Relaxed surfaces of SrSiN2 (P21/c)

Miller indices refer to the conventional cell with roughly a = 6.0 Å, b = 7.3 Å, c = 5.5 Å, beta = 113.5°. A slab's termination, or an adsorbate's site, needn't be the most stable one. Unless it was free, the lattice is the bulk crystal's, which may come from another functional.

A (100) slab (16 N, 8 Si and 8 Sr atoms), relaxed in r2SCAN:
32
Lattice="5.5089 0 0 0 7.2727 0 0 0 24.6192" pbc="T T F"
Sr 2.873 4.019 7.888
Sr 0.118 6.89 7.888
N 1.484 1.698 8.405
N 4.239 1.938 8.405
N 0.326 4.348 8.418
N 3.081 6.561 8.418
Si 2.932 0.981 8.918
Si 0.178 2.656 8.918
Si 0.449 4.678 10.154
Si 3.203 6.231 10.154
N 2.987 0.619 10.68
N 0.232 3.018 10.68
N 1.996 5.168 10.741
N 4.751 5.741 10.741
Sr 0.499 0.607 11.45
Sr 3.253 3.029 11.45
Sr 0.591 4.244 13.169
Sr 3.345 6.666 13.169
N 4.602 1.532 13.878
N 1.848 2.104 13.878
N 3.612 4.255 13.939
N 0.857 6.654 13.939
Si 0.641 1.041 14.465
Si 3.395 2.595 14.465
Si 3.666 4.617 15.701
Si 0.912 6.292 15.701
N 0.763 0.712 16.201
N 3.517 2.925 16.201
N 5.114 5.334 16.214
N 2.36 5.575 16.214
Sr 3.726 0.383 16.731
Sr 0.971 3.254 16.731
